Relaxed structures from a DFT study of Mn substituting for Cu at the Σ5 (310)[001] symmetric tilt grain boundary in θ-CuAl2

They can include metastable forms and reference structures, such as a clean host or a free molecule. Learned potentials proposed many of the starting structures, and made any amorphous part.

A periodic cell (112 Al, 55 Cu and 1 Mn atoms, net moment 3 μB), relaxed in r2SCAN with the first 28 atoms held:
168
Lattice="9.5995 0 0 -2.3999 9.4891 0 0 0 26.7024" pbc="T T T"
Cu 1.197 1.057 0
Cu 3.603 1.057 0
Cu 5.996 1.057 0
Cu 8.403 1.057 0
Al 0 3.394 0
Al 4.8 3.394 0
Al 2.4 5.23 0
Al 7.2 5.23 0
Al 0 6.384 0
Al 4.8 6.384 0
Al 2.4 8.301 0
Al 7.2 8.301 0
Al 0 8.804 1.514
Al 4.8 8.804 1.514
Al 2.4 2.554 1.641
Al 7.2 2.554 1.641
Cu -1.173 4.744 1.987
Cu 1.174 4.744 1.987
Cu 3.627 4.744 1.987
Cu 5.973 4.744 1.987
Cu -1.173 4.744 24.716
Cu 1.174 4.744 24.716
Cu 3.627 4.744 24.716
Cu 5.973 4.744 24.716
Al 2.4 2.554 25.062
Al 7.2 2.554 25.062
Al 0 8.804 25.188
Al 4.8 8.804 25.188
Al -0.001 0.728 2.245
Al 4.8 0.73 2.244
Al 2.396 6.946 2.272
Al 7.197 6.946 2.274
Al -0.009 3.113 3.518
Al 4.796 3.114 3.518
Al -0.004 6.303 3.612
Al 4.797 6.297 3.621
Cu -1.202 8.557 3.784
Cu 1.189 8.563 3.791
Cu 3.599 8.559 3.783
Cu 5.989 8.559 3.792
Al 2.389 1.304 4.074
Al 7.195 1.305 4.076
Al 2.392 4.488 4.215
Al 7.195 4.49 4.215
Al 2.38 6.932 5.371
Al 7.179 6.928 5.379
Al -0.01 0.589 5.46
Al 4.79 0.59 5.46
Cu 1.185 2.821 5.732
Cu 3.586 2.822 5.732
Cu 5.991 2.821 5.735
Cu 8.385 2.826 5.742
Al -0.027 5.074 5.987
Al 4.782 5.067 6.007
Al -0.02 8.274 6.049
Al 4.784 8.277 6.045
Al 2.377 1.188 7.295
Al 7.188 1.177 7.294
Al 2.369 4.402 7.332
Al 7.172 4.402 7.36
Cu -1.228 6.65 7.609
Cu 1.174 6.633 7.61
Cu 5.967 6.641 7.622
Cu 3.575 6.657 7.594
Al 2.377 8.866 7.877
Al 7.18 8.881 7.878
Al -0.012 2.539 7.981
Al 4.79 2.524 7.962
Al -0.043 4.984 9.123
Al 4.748 4.984 9.145
Al -0.026 8.138 9.28
Al 4.78 8.169 9.272
Cu 3.57 0.87 9.534
Cu 1.182 0.901 9.564
Cu 5.978 0.912 9.553
Cu 8.374 0.905 9.557
Al 2.386 3.145 9.723
Al 7.178 3.163 9.735
Al 2.39 6.36 9.822
Al 7.168 6.357 9.832
Al -0.034 2.522 11.084
Al 4.758 2.504 11.066
Al 7.163 8.734 11.109
Al 2.37 8.768 11.12
Cu 1.167 4.739 11.342
Mn 3.521 4.697 11.381
Cu 6.002 4.726 11.375
Cu 8.336 4.727 11.368
Al -0.039 6.932 11.732
Al 4.743 6.911 11.745
Al 2.369 0.676 11.835
Al 7.173 0.691 11.837
Al 2.381 3.128 13.304
Al 2.393 6.104 13.344
Al -0.029 1.186 13.353
Al 4.794 1.186 13.37
Al 7.218 3.101 13.413
Al 4.798 4.223 13.38
Al -0.019 4.315 13.363
Al 7.179 6.095 13.369
Cu -1.231 8.439 13.36
Cu 1.18 8.433 13.355
Cu 5.975 8.421 13.353
Cu 3.575 8.455 13.373
Al 2.377 0.718 14.85
Al 7.188 0.68 14.888
Al -0.015 6.93 14.979
Al 4.778 6.952 15.015
Cu 1.211 4.748 15.351
Cu 3.556 4.762 15.367
Cu 6.003 4.764 15.36
Cu 8.35 4.751 15.362
Al -0.032 2.549 15.62
Al 4.77 2.556 15.641
Al 2.364 8.775 15.602
Al 7.173 8.774 15.6
Al 2.38 6.387 16.878
Al 7.177 6.384 16.883
Al 2.37 3.194 16.98
Al 7.173 3.193 16.982
Cu 1.18 0.933 17.135
Cu 3.566 0.935 17.142
Cu 5.976 0.94 17.148
Cu 8.371 0.936 17.155
Al -0.021 8.184 17.425
Al 4.776 8.198 17.444
Al -0.017 5.002 17.576
Al 4.782 5.004 17.59
Al -0.014 2.562 18.733
Al 4.785 2.562 18.737
Al 2.372 8.905 18.818
Al 7.177 8.905 18.82
Cu -1.217 6.671 19.091
Cu 1.179 6.666 19.092
Cu 3.581 6.674 19.095
Cu 5.98 6.669 19.099
Al 2.383 1.207 19.405
Al 7.184 1.21 19.411
Al 2.388 4.422 19.361
Al 7.188 4.423 19.362
Al -0.014 5.087 20.704
Al 4.784 5.085 20.704
Al -0.01 8.298 20.653
Al 4.791 8.301 20.656
Cu 1.195 2.839 20.97
Cu 3.592 2.835 20.969
Cu 5.995 2.841 20.974
Cu 8.392 2.839 20.969
Al -0.002 0.603 21.242
Al 4.799 0.602 21.24
Al 2.387 6.942 21.328
Al 7.189 6.942 21.329
Al 2.4 4.502 22.487
Al 7.2 4.504 22.488
Al 2.395 1.312 22.625
Al 7.197 1.311 22.623
Cu -1.196 8.567 22.913
Cu 1.195 8.569 22.915
Cu 3.604 8.566 22.915
Cu 5.995 8.568 22.919
Al 0 6.307 23.087
Al 4.801 6.307 23.086
Al -0.003 3.121 23.183
Al 4.797 3.12 23.184
Al 2.399 6.949 24.428
Al 7.201 6.949 24.429
Al 0.004 0.732 24.458
Al 4.803 0.73 24.458

A periodic cell (112 Al, 55 Cu and 1 Mn atoms, net moment 2.9 μB), relaxed in r2SCAN with the first 28 atoms held:
168
Lattice="9.5995 0 0 -2.3999 9.4891 0 0 0 26.7024" pbc="T T T"
Cu 1.197 1.057 0
Cu 3.603 1.057 0
Cu 5.996 1.057 0
Cu 8.403 1.057 0
Al 0 3.394 0
Al 4.8 3.394 0
Al 2.4 5.23 0
Al 7.2 5.23 0
Al 0 6.384 0
Al 4.8 6.384 0
Al 2.4 8.301 0
Al 7.2 8.301 0
Al 0 8.804 1.514
Al 4.8 8.804 1.514
Al 2.4 2.554 1.641
Al 7.2 2.554 1.641
Cu -1.173 4.744 1.987
Cu 1.174 4.744 1.987
Cu 3.627 4.744 1.987
Cu 5.973 4.744 1.987
Cu -1.173 4.744 24.716
Cu 1.174 4.744 24.716
Cu 3.627 4.744 24.716
Cu 5.973 4.744 24.716
Al 2.4 2.554 25.062
Al 7.2 2.554 25.062
Al 0 8.804 25.188
Al 4.8 8.804 25.188
Al 0.001 0.73 2.245
Al 4.8 0.728 2.244
Al 2.398 6.947 2.273
Al 7.199 6.947 2.275
Al -0.004 3.116 3.516
Al 4.795 3.115 3.517
Al -0.003 6.301 3.618
Al 4.796 6.304 3.614
Cu -1.2 8.561 3.787
Cu 1.191 8.562 3.789
Cu 3.6 8.562 3.787
Cu 5.991 8.563 3.79
Al 2.396 1.306 4.076
Al 7.194 1.307 4.076
Al 2.396 4.497 4.215
Al 7.196 4.496 4.213
Al 2.385 6.936 5.378
Al 7.187 6.934 5.375
Al -0.006 0.594 5.463
Al 4.791 0.596 5.458
Cu 1.191 2.83 5.732
Cu 3.588 2.828 5.729
Cu 5.989 2.833 5.736
Cu 8.388 2.83 5.728
Al -0.015 5.076 6.001
Al 4.78 5.076 5.997
Al -0.014 8.286 6.049
Al 4.783 8.285 6.051
Al 2.38 1.196 7.294
Al 7.181 1.2 7.291
Al 2.378 4.407 7.345
Al 7.182 4.409 7.347
Cu 3.575 6.649 7.61
Cu -1.218 6.653 7.611
Cu 1.175 6.657 7.621
Cu 5.976 6.652 7.607
Al 2.375 8.893 7.873
Al 7.18 8.887 7.887
Al -0.015 2.549 7.962
Al 4.78 2.547 7.969
Al -0.019 4.98 9.132
Al 4.775 4.992 9.134
Al 4.764 8.177 9.25
Al -0.032 8.177 9.282
Cu 3.572 0.923 9.545
Cu 8.374 0.929 9.539
Cu 1.179 0.919 9.561
Cu 5.985 0.913 9.557
Al 2.381 3.182 9.726
Al 7.182 3.169 9.731
Al 2.382 6.372 9.838
Al 7.184 6.352 9.819
Al -0.015 2.543 11.063
Al 4.773 2.516 11.076
Al 2.377 8.765 11.103
Al 7.161 8.757 11.101
Cu 1.206 4.732 11.367
Cu 3.553 4.741 11.355
Cu 6.005 4.701 11.355
Cu 8.352 4.747 11.36
Al -0.008 6.929 11.708
Al 4.812 6.922 11.703
Al 2.39 0.681 11.824
Al 7.204 0.679 11.838
Al -0.039 1.198 13.355
Al 4.778 1.178 13.354
Al 2.371 3.088 13.358
Al 7.146 3.128 13.359
Al -0.033 4.223 13.354
Al 4.754 4.274 13.354
Al 2.372 6.075 13.352
Al 7.159 6.09 13.352
Cu -1.202 8.429 13.355
Cu 1.19 8.422 13.353
Cu 3.572 8.416 13.353
Mn 5.996 8.426 13.353
Al 2.389 0.677 14.883
Al 7.202 0.675 14.869
Al -0.01 6.929 14.999
Al 4.811 6.922 15.002
Cu 1.204 4.733 15.34
Cu 8.35 4.75 15.346
Cu 3.551 4.743 15.35
Cu 6.003 4.703 15.351
Al -0.017 2.545 15.645
Al 4.771 2.52 15.631
Al 2.374 8.765 15.604
Al 7.159 8.756 15.609
Al 2.38 6.371 16.869
Al 7.181 6.35 16.889
Al 2.378 3.183 16.982
Al 7.176 3.169 16.976
Cu 1.176 0.919 17.143
Cu 5.983 0.912 17.145
Cu 3.57 0.924 17.161
Cu 8.371 0.929 17.168
Al -0.03 8.179 17.425
Al 4.765 8.178 17.457
Al -0.022 4.981 17.575
Al 4.773 4.992 17.572
Al -0.017 2.549 18.742
Al 4.78 2.548 18.734
Al 2.371 8.893 18.832
Al 7.176 8.886 18.82
Cu -1.22 6.654 19.096
Cu 1.174 6.657 19.085
Cu 3.573 6.651 19.096
Cu 5.974 6.65 19.1
Al 2.378 1.195 19.412
Al 7.178 1.199 19.415
Al 2.379 4.408 19.359
Al 7.183 4.409 19.357
Al -0.019 5.074 20.703
Al 4.777 5.075 20.708
Al -0.014 8.286 20.655
Al 4.784 8.285 20.653
Cu 1.189 2.83 20.971
Cu 3.586 2.828 20.974
Cu 5.988 2.834 20.967
Cu 8.386 2.828 20.975
Al -0.006 0.594 21.241
Al 4.792 0.597 21.246
Al 2.383 6.934 21.328
Al 7.186 6.933 21.331
Al 2.395 4.496 22.488
Al 7.197 4.495 22.49
Al 2.391 1.306 22.627
Al 7.19 1.306 22.626
Cu -1.199 8.561 22.915
Cu 1.192 8.563 22.916
Cu 3.601 8.562 22.915
Cu 5.992 8.563 22.915
Al 0 6.302 23.083
Al 4.8 6.304 23.087
Al -0.006 3.117 23.186
Al 4.796 3.116 23.185
Al 2.397 6.947 24.43
Al 7.198 6.946 24.429
Al 0.002 0.727 24.457
Al 4.801 0.728 24.458

A periodic cell (112 Al, 55 Cu and 1 Mn atoms, net moment 3 μB), relaxed in r2SCAN with the first 28 atoms held:
168
Lattice="9.5995 0 0 -2.3999 9.4891 0 0 0 26.7024" pbc="T T T"
Cu 1.197 1.057 0
Cu 3.603 1.057 0
Cu 5.996 1.057 0
Cu 8.403 1.057 0
Al 0 3.394 0
Al 4.8 3.394 0
Al 2.4 5.23 0
Al 7.2 5.23 0
Al 0 6.384 0
Al 4.8 6.384 0
Al 2.4 8.301 0
Al 7.2 8.301 0
Al 0 8.804 1.514
Al 4.8 8.804 1.514
Al 2.4 2.554 1.641
Al 7.2 2.554 1.641
Cu -1.173 4.744 1.987
Cu 1.174 4.744 1.987
Cu 3.627 4.744 1.987
Cu 5.973 4.744 1.987
Cu -1.173 4.744 24.716
Cu 1.174 4.744 24.716
Cu 3.627 4.744 24.716
Cu 5.973 4.744 24.716
Al 2.4 2.554 25.062
Al 7.2 2.554 25.062
Al 0 8.804 25.188
Al 4.8 8.804 25.188
Al 0.002 0.735 2.244
Al 4.801 0.736 2.242
Al 2.402 6.954 2.274
Al 7.203 6.952 2.275
Al -0.009 3.117 3.52
Al 4.804 3.121 3.525
Al -0.003 6.313 3.608
Al 4.802 6.312 3.612
Cu -1.195 8.57 3.792
Cu 1.195 8.578 3.79
Cu 3.605 8.575 3.792
Cu 5.997 8.572 3.788
Al 2.401 1.318 4.078
Al 7.205 1.317 4.087
Al 2.397 4.505 4.208
Al 7.201 4.503 4.218
Al 7.194 6.945 5.379
Al 2.39 6.954 5.364
Al 0.001 0.605 5.469
Al 4.799 0.602 5.476
Cu 1.194 2.84 5.716
Cu 3.601 2.84 5.735
Cu 6.002 2.838 5.745
Cu 8.395 2.845 5.755
Al -0.025 5.098 5.991
Al 4.81 5.089 5.997
Al 4.806 8.31 6.049
Al -0.01 8.317 6.053
Al 2.385 4.488 7.23
Al 2.393 1.226 7.312
Al 7.196 1.207 7.311
Al 7.189 4.413 7.383
Cu -1.211 6.667 7.622
Cu 1.187 6.696 7.592
Cu 3.603 6.681 7.588
Cu 5.993 6.663 7.607
Al 2.396 8.907 7.911
Al 7.188 8.902 7.899
Al 0.004 2.574 7.971
Al 4.799 2.565 7.977
Al 0.004 5.03 9.16
Al 4.796 5.037 9.177
Al -0.016 8.157 9.261
Al 4.788 8.165 9.275
Cu 1.191 0.924 9.587
Cu 3.574 0.945 9.599
Cu 5.991 0.926 9.58
Cu 8.371 0.937 9.567
Al 2.413 3.314 9.557
Al 7.183 3.224 9.752
Al 2.426 6.338 9.782
Al 7.178 6.327 9.839
Al -0.03 2.616 10.944
Al 4.805 2.647 10.955
Al 2.487 8.682 11.087
Al 7.028 8.686 11.071
Cu 1.359 4.784 11.327
Cu 8.363 4.733 11.431
Cu 5.964 4.764 11.404
Al 2.366 0.064 11.675
Al 0.031 6.825 11.721
Al 4.692 6.859 11.757
Al 7.15 0.811 11.896
Mn 2.396 2.523 11.937
Al 4.307 4.253 13.065
Al 0.237 1.155 13.274
Al 4.473 1.186 13.269
Al 7.042 3.231 13.287
Al 0.184 3.966 13.29
Al 7.108 6.093 13.322
Cu 3.554 8.491 13.349
Cu 5.943 8.503 13.33
Al 2.294 6.068 13.425
Cu -1.281 8.274 13.379
Cu 1.184 8.295 13.418
Al 2.382 2.834 14.37
Al 7.149 0.763 14.817
Al 2.348 0.267 15.037
Al 4.778 6.94 14.96
Al -0.087 6.849 15.055
Cu 5.94 4.699 15.171
Cu 8.309 4.653 15.211
Cu 1.137 4.723 15.42
Cu 3.543 4.78 15.366
Al -0.092 2.468 15.645
Al 4.812 2.506 15.6
Al 2.434 8.735 15.614
Al 7.063 8.726 15.61
Al 7.141 6.299 16.821
Al 7.136 3.19 16.923
Al 2.348 6.358 16.9
Cu 5.962 0.916 17.136
Al 2.36 3.181 17.087
Cu 1.151 0.881 17.189
Cu 3.56 0.901 17.182
Cu 8.342 0.906 17.153
Al 4.757 8.159 17.429
Al 4.768 4.975 17.538
Al -0.037 8.149 17.46
Al -0.078 4.97 17.57
Al -0.039 2.527 18.742
Al 4.775 2.546 18.727
Al 2.368 8.869 18.829
Al 7.142 8.858 18.835
Cu -1.244 6.63 19.072
Cu 1.158 6.639 19.113
Cu 3.567 6.644 19.098
Cu 5.958 6.623 19.065
Al 7.167 4.383 19.325
Al 2.371 1.175 19.433
Al 7.161 1.18 19.405
Al 2.372 4.431 19.416
Al 4.782 8.273 20.645
Al -0.049 5.064 20.708
Al 4.783 5.069 20.704
Al -0.027 8.265 20.659
Cu 1.178 2.822 20.974
Cu 3.583 2.819 20.968
Cu 5.983 2.824 20.964
Cu 8.375 2.816 20.965
Al -0.013 0.581 21.239
Al 4.787 0.588 21.244
Al 2.377 6.931 21.333
Al 7.171 6.92 21.317
Al 2.393 4.486 22.491
Al 7.192 4.488 22.489
Al 2.385 1.298 22.627
Al 7.188 1.301 22.629
Cu -1.204 8.552 22.913
Cu 1.189 8.559 22.923
Cu 3.598 8.556 22.91
Cu 5.987 8.556 22.914
Al -0.003 6.299 23.086
Al 4.799 6.297 23.084
Al -0.012 3.115 23.186
Al 4.793 3.115 23.184
Al 2.399 6.944 24.431
Al 7.195 6.945 24.431
Al 0 0.724 24.456
Al 4.801 0.725 24.459

A periodic cell (112 Al and 56 Cu atoms), relaxed in r2SCAN with the first 28 atoms held:
168
Lattice="9.5995 0 0 -2.3999 9.4891 0 0 0 26.7024" pbc="T T T"
Cu 1.197 1.057 0
Cu 3.603 1.057 0
Cu 5.996 1.057 0
Cu 8.403 1.057 0
Al 0 3.394 0
Al 4.8 3.394 0
Al 2.4 5.23 0
Al 7.2 5.23 0
Al 0 6.384 0
Al 4.8 6.384 0
Al 2.4 8.301 0
Al 7.2 8.301 0
Al 0 8.804 1.514
Al 4.8 8.804 1.514
Al 2.4 2.554 1.641
Al 7.2 2.554 1.641
Cu -1.173 4.744 1.987
Cu 1.174 4.744 1.987
Cu 3.627 4.744 1.987
Cu 5.973 4.744 1.987
Cu -1.173 4.744 24.716
Cu 1.174 4.744 24.716
Cu 3.627 4.744 24.716
Cu 5.973 4.744 24.716
Al 2.4 2.554 25.062
Al 7.2 2.554 25.062
Al 0 8.804 25.188
Al 4.8 8.804 25.188
Al 0.001 0.73 2.245
Al 4.8 0.729 2.245
Al 2.399 6.948 2.275
Al 7.199 6.948 2.275
Al -0.004 3.116 3.52
Al 4.795 3.115 3.52
Al -0.003 6.302 3.619
Al 4.797 6.302 3.62
Cu -1.199 8.562 3.79
Cu 1.192 8.563 3.791
Cu 3.601 8.562 3.79
Cu 5.992 8.563 3.791
Al 2.398 1.308 4.079
Al 7.198 1.308 4.078
Al 2.398 4.495 4.217
Al 7.197 4.496 4.217
Al 2.386 6.934 5.381
Al 7.186 6.934 5.381
Al -0.006 0.593 5.466
Al 4.793 0.593 5.466
Cu 1.193 2.829 5.735
Cu 3.59 2.827 5.737
Cu 5.992 2.829 5.734
Cu 8.39 2.827 5.736
Al -0.015 5.074 6.004
Al 4.785 5.075 6.004
Al -0.013 8.285 6.054
Al 4.786 8.284 6.054
Al 2.382 1.196 7.299
Al 7.182 1.196 7.299
Al 7.183 4.407 7.349
Al 2.383 4.406 7.35
Cu -1.222 6.654 7.617
Cu 1.176 6.651 7.618
Cu 3.578 6.653 7.618
Cu 5.976 6.651 7.619
Al 2.376 8.887 7.887
Al 7.175 8.888 7.888
Al -0.018 2.547 7.973
Al 4.783 2.547 7.972
Al -0.029 4.986 9.136
Al 4.771 4.985 9.138
Al -0.029 8.172 9.276
Al 4.771 8.172 9.277
Cu 1.177 0.918 9.563
Cu 3.568 0.918 9.562
Cu 5.978 0.918 9.561
Cu 8.368 0.92 9.562
Al 2.372 3.179 9.734
Al 7.171 3.18 9.733
Al 2.374 6.366 9.834
Al 7.172 6.365 9.834
Al -0.031 2.534 11.084
Al 4.77 2.532 11.073
Al 2.369 8.753 11.108
Al 7.169 8.752 11.108
Cu 1.196 4.739 11.364
Cu 3.542 4.735 11.37
Cu 5.994 4.737 11.37
Cu 8.339 4.735 11.363
Al -0.031 6.93 11.718
Al 4.768 6.928 11.717
Al 2.369 0.682 11.839
Al 7.172 0.679 11.837
Al -0.033 1.177 13.355
Al 4.771 1.183 13.355
Al 2.349 3.102 13.356
Al 7.184 3.1 13.359
Al 4.766 4.218 13.354
Al -0.035 4.287 13.354
Al 2.368 6.094 13.352
Al 7.16 6.093 13.351
Cu -1.236 8.427 13.354
Cu 1.17 8.432 13.352
Cu 3.563 8.427 13.354
Cu 5.97 8.425 13.353
Al 2.366 0.68 14.869
Al 7.17 0.677 14.87
Al -0.033 6.931 14.989
Al 4.766 6.929 14.991
Cu 1.194 4.742 15.344
Cu 3.539 4.74 15.336
Cu 5.991 4.742 15.337
Cu 8.337 4.74 15.344
Al -0.033 2.538 15.623
Al 4.767 2.536 15.633
Al 2.365 8.757 15.599
Al 7.165 8.756 15.6
Al 2.371 6.367 16.874
Al 7.168 6.367 16.874
Al 2.366 3.182 16.974
Al 7.165 3.182 16.974
Cu 1.173 0.922 17.142
Cu 3.564 0.922 17.144
Cu 5.974 0.921 17.142
Cu 8.364 0.924 17.145
Al -0.028 8.177 17.431
Al 4.773 8.177 17.431
Al -0.032 4.989 17.572
Al 4.768 4.989 17.569
Al -0.018 2.551 18.731
Al 4.781 2.551 18.731
Al 2.371 8.89 18.818
Al 7.17 8.891 18.819
Cu -1.224 6.658 19.089
Cu 1.174 6.654 19.088
Cu 3.576 6.657 19.089
Cu 5.973 6.653 19.088
Al 2.379 1.198 19.406
Al 7.179 1.198 19.406
Al 2.384 4.41 19.355
Al 7.184 4.41 19.355
Al -0.019 5.076 20.701
Al 4.781 5.076 20.701
Al -0.013 8.288 20.651
Al 4.787 8.288 20.65
Cu 1.192 2.833 20.968
Cu 3.589 2.828 20.967
Cu 5.991 2.833 20.968
Cu 8.389 2.828 20.967
Al -0.005 0.595 21.238
Al 4.795 0.595 21.238
Al 2.385 6.934 21.325
Al 7.184 6.935 21.325
Al 2.398 4.497 22.486
Al 7.197 4.497 22.486
Al 2.393 1.307 22.623
Al 7.193 1.307 22.624
Cu -1.198 8.562 22.912
Cu 1.193 8.564 22.914
Cu 3.602 8.562 22.912
Cu 5.992 8.564 22.915
Al 0 6.303 23.083
Al 4.8 6.303 23.082
Al -0.004 3.118 23.182
Al 4.796 3.118 23.182
Al 2.399 6.948 24.429
Al 7.198 6.948 24.429
Al 0.002 0.728 24.457
Al 4.802 0.728 24.457

A slab (112 Al, 55 Cu and 1 Mn atoms, net moment 3.1 μB), relaxed in r2SCAN with the first 28 atoms held:
168
Lattice="9.5995 0 0 -2.3999 9.4891 0 0 0 38.23" pbc="T T F"
Cu -1.171 4.779 16.171
Cu 1.175 4.779 16.171
Cu 3.628 4.779 16.171
Cu 5.974 4.779 16.171
Al 2.402 2.585 16.505
Al 7.201 2.585 16.505
Al 0.002 8.845 16.641
Al 4.801 8.845 16.641
Al 0.002 6.408 18.136
Al 4.801 6.408 18.136
Cu 1.198 1.093 18.152
Cu 3.605 1.093 18.152
Cu 5.998 1.093 18.152
Cu 8.405 1.093 18.152
Al 0.002 3.423 18.158
Al 4.801 3.423 18.158
Al 2.402 5.254 18.166
Al 7.201 5.254 18.166
Al 2.402 8.339 18.163
Al 7.201 8.339 18.163
Al 0.002 8.835 19.67
Al 4.801 8.835 19.67
Al 2.402 2.576 19.808
Al 7.201 2.576 19.808
Cu -1.171 4.767 20.154
Cu 1.176 4.767 20.154
Cu 3.628 4.767 20.154
Cu 5.975 4.767 20.154
Al 2.411 0.141 6.517
Al 7.211 0.141 6.517
Al 0.009 6.915 6.589
Al 4.809 6.915 6.589
Cu -1.178 4.747 6.792
Cu 1.202 4.748 6.789
Cu 3.622 4.748 6.792
Cu 6.002 4.748 6.789
Al 2.412 8.762 7.138
Al 7.213 8.762 7.138
Al 0.012 2.616 7.183
Al 4.811 2.616 7.182
Al 2.41 3.213 8.347
Al 7.209 3.213 8.348
Al 2.413 6.342 8.287
Al 7.213 6.341 8.287
Cu 1.214 0.978 8.628
Cu 3.604 0.978 8.627
Cu 6.014 0.978 8.628
Cu 8.404 0.978 8.627
Al 0.017 5.064 9.022
Al 4.816 5.064 9.021
Al 0.011 8.246 8.975
Al 4.811 8.246 8.976
Al 0.004 2.603 10.166
Al 4.804 2.603 10.166
Al 2.41 8.93 10.275
Al 7.21 8.93 10.276
Cu -1.19 6.696 10.547
Cu 1.217 6.697 10.547
Cu 3.61 6.696 10.547
Cu 6.017 6.697 10.547
Al 2.412 4.45 10.758
Al 7.212 4.45 10.758
Al 2.406 1.224 10.88
Al 7.206 1.224 10.88
Al 0.007 5.127 12.143
Al 4.807 5.127 12.143
Al 0.008 8.322 12.115
Al 4.808 8.323 12.115
Cu 1.205 2.885 12.399
Cu 3.602 2.885 12.404
Cu 6.005 2.885 12.399
Cu 8.402 2.885 12.404
Al 0.004 0.637 12.688
Al 4.804 0.636 12.688
Al 2.412 6.974 12.778
Al 7.211 6.974 12.778
Al 2.4 4.539 13.943
Al 7.199 4.539 13.943
Al 2.402 1.35 14.064
Al 7.203 1.35 14.064
Cu -1.194 8.601 14.37
Cu 1.201 8.6 14.368
Cu 3.606 8.602 14.37
Cu 6 8.6 14.367
Al 0.002 6.338 14.54
Al 4.802 6.338 14.54
Al 0.003 3.155 14.627
Al 4.802 3.156 14.627
Al -0.001 0.77 15.908
Al 4.8 0.77 15.909
Al 2.401 6.983 15.892
Al 7.2 6.984 15.893
Al 0 0.749 20.407
Al 4.801 0.749 20.405
Al 2.4 6.973 20.435
Al 7.201 6.973 20.434
Al 0.004 3.139 21.679
Al 4.807 3.138 21.675
Al 0.003 6.323 21.79
Al 4.804 6.32 21.791
Cu 3.607 8.583 21.949
Cu -1.193 8.582 21.952
Cu 1.2 8.583 21.962
Cu 6 8.581 21.963
Al 2.401 1.329 22.244
Al 7.204 1.33 22.246
Al 2.4 4.532 22.381
Al 7.199 4.53 22.381
Al 0.006 0.62 23.631
Al 4.806 0.622 23.627
Al 2.409 6.959 23.564
Al 7.207 6.952 23.57
Cu 1.205 2.862 23.898
Cu 3.604 2.868 23.886
Cu 6.009 2.861 23.896
Cu 8.403 2.87 23.899
Al 0.007 5.115 24.182
Al 4.811 5.112 24.188
Al 0.005 8.296 24.221
Al 4.806 8.297 24.214
Al 2.405 1.222 25.432
Al 7.215 1.214 25.431
Al 2.407 4.425 25.53
Al 7.206 4.431 25.549
Cu -1.186 6.682 25.812
Cu 1.217 6.665 25.823
Cu 3.614 6.685 25.796
Cu 6.007 6.67 25.823
Al 2.411 8.907 26.047
Al 7.216 8.919 26.048
Al 0.011 2.617 26.136
Al 4.809 2.605 26.114
Al 0.011 5.025 27.354
Al 4.788 5.015 27.367
Al 4.817 8.247 27.436
Al 0.019 8.217 27.458
Cu 3.606 0.956 27.649
Cu 1.22 0.985 27.679
Cu 6.009 0.992 27.664
Cu 8.41 0.982 27.668
Al 2.432 3.215 27.958
Al 7.213 3.216 27.951
Al 7.215 6.378 28.048
Al 2.439 6.364 28.06
Al 7.2 8.833 29.193
Al 2.407 8.857 29.196
Al 0 2.529 29.252
Al 4.805 2.508 29.253
Cu -1.186 4.759 29.606
Cu 1.192 4.755 29.623
Cu 6.023 4.753 29.616
Mn 3.616 4.736 29.662
Al 2.403 0.612 29.923
Al 7.202 0.651 29.919
Al 0.005 7 29.887
Al 4.799 7.016 29.866
Al 7.204 6.417 31.038
Al 2.379 3.01 31.119
Al 7.219 3.043 31.134
Al 2.428 6.429 31.056
Cu -1.207 8.538 31.439
Cu 1.223 8.524 31.431
Cu 3.603 8.579 31.441
Cu 6.016 8.555 31.427
Al 0.017 1.225 31.649
Al 4.772 1.206 31.693
Al -0.003 3.931 31.733
Al 4.809 3.878 31.728
